Relaxed structures: Zn0.375Cd0.625Se/Zn0.6875Cd0.3125S0.375Se0.625 on InP(001)

Each layer is strained to the substrate's lattice, and an alloy is one quasirandom cell.

Bulk Zn0.6875Cd0.3125S0.375Se0.625, strained in its (001) plane (5 Cd, 6 S, 10 Se and 11 Zn atoms), relaxed in r2SCAN+rVV10:
32
Lattice="8.3226 0 0 0 8.3226 0 0 0 10.8482" pbc="T T T"
Zn 4.19 4.141 0.68
Zn 8.292 4.072 0.745
Cd 4.179 0.031 0.76
Zn 8.294 0.096 0.846
Se 2.11 4.124 2.005
S 1.989 0.031 2.103
S 6.329 0.023 2.148
Se 6.211 4.146 2.062
Zn 2.157 2.042 3.35
Zn 2.093 6.278 3.289
Zn 6.237 6.286 3.319
Zn 6.171 2.044 3.369
S 4.162 2.056 4.635
Se 0.005 2.162 4.57
Se 0.001 6.151 4.609
Se 4.17 6.268 4.674
Zn 4.186 4.069 5.929
Zn 4.186 0.094 5.97
Zn 8.303 4.132 5.988
Cd 8.302 0.014 6.065
Se 6.239 4.024 7.347
Se 2.093 4.128 7.251
Se 2.221 0.03 7.411
Se 6.108 0.131 7.498
Cd 6.199 6.194 8.844
Zn 6.239 2.118 8.943
Cd 2.127 6.189 8.873
Cd 2.056 2.132 8.968
S 4.278 2.195 10.24
S 8.194 2.065 10.319
S 4.17 6.139 10.348
Se 8.317 6.266 10.412

A superlattice of the two layers (21 Cd, 9 S, 39 Se and 27 Zn atoms), relaxed in r2SCAN:
96
Lattice="8.3226 0 0 0 8.3226 0 0 0 34.3258" pbc="T T T"
Cd 4.15 4.068 0.682
Zn 0.003 0.071 0.78
Cd 4.15 0.08 0.775
Cd -0.001 4.137 0.803
Se 6.35 0.126 2.246
Se 1.964 0.127 2.26
Se 2.111 4.04 2.369
Se 6.201 4.039 2.357
Cd 6.268 6.278 3.743
Zn 2.042 2.05 3.802
Zn 6.273 2.048 3.794
Cd 2.047 6.278 3.753
Se 4.159 1.955 5.113
Se 8.316 2.086 5.229
Se 4.16 6.342 5.298
Se 8.315 6.237 5.391
Zn 4.155 0.033 6.656
Zn 8.312 0.034 6.652
Cd 4.157 4.096 6.679
Zn 8.313 4.129 6.672
Se 2.072 0.016 7.994
Se 6.237 0.016 7.998
Se 1.953 4.162 8.138
Se 6.359 4.162 8.143
Cd 2.037 2.036 9.68
Cd 6.285 2.036 9.683
Cd 2.038 6.304 9.693
Cd 6.285 6.304 9.696
Se 4.161 2.085 11.219
Se 0.001 1.944 11.342
Se 4.161 6.244 11.271
Se 0.001 6.388 11.399
Cd 0.005 4.139 12.788
Zn 0.006 0.041 12.879
Cd 4.169 0.031 12.86
Cd 4.169 4.136 12.867
Se 1.979 0.111 14.351
Se 6.359 0.111 14.355
Se 2.056 4.055 14.436
Se 6.281 4.056 14.441
Zn 2.044 2.059 15.864
Zn 6.306 2.06 15.87
Cd 2.012 6.268 15.858
Cd 6.332 6.269 15.865
Se 4.172 2.124 17.152
Se 0.017 2.044 17.325
Se 4.169 6.184 17.344
Se 0.014 6.276 17.562
Zn 4.174 4.111 18.613
Zn 0.022 4.096 18.729
Cd 4.165 0.049 18.788
Zn 0.018 0.066 18.864
Se 2.141 4.126 20.025
Se 6.213 4.121 20.006
S 6.343 0.028 20.143
S 2 0.022 20.165
Zn 2.103 6.267 21.336
Zn 6.234 6.269 21.298
Zn 2.159 2.048 21.383
Zn 6.184 2.048 21.371
Se 0.003 2.161 22.603
Se 8.309 6.14 22.627
S 4.178 2.054 22.658
Se 4.19 6.262 22.699
Zn 4.191 0.092 24.004
Zn 4.191 4.066 23.954
Zn 8.297 4.13 24.025
Cd 8.296 0.005 24.101
Se 2.097 4.126 25.283
Se 6.231 4.019 25.391
Se 2.223 0.024 25.454
Se 6.102 0.131 25.555
Cd 2.138 6.177 26.923
Cd 6.179 6.183 26.897
Cd 2.067 2.136 27.014
Zn 6.221 2.125 27.006
S 4.271 2.213 28.338
S 8.191 2.076 28.366
S 4.164 6.111 28.433
Se 8.313 6.253 28.447
Cd 4.176 0.018 29.667
Zn 8.288 0.09 29.716
Zn 4.187 4.14 29.678
Zn 8.288 4.075 29.661
S 1.965 0.031 30.982
S 6.339 0.011 31.038
Se 2.061 4.134 30.983
Se 6.252 4.155 31.047
Zn 2.009 6.325 32.233
Zn 2.104 2.004 32.279
Zn 6.21 2.002 32.299
Zn 6.278 6.326 32.292
S 4.151 2.037 33.468
Se 4.131 6.272 33.533
Se 0.002 1.994 33.605
Se 0.001 6.361 33.692
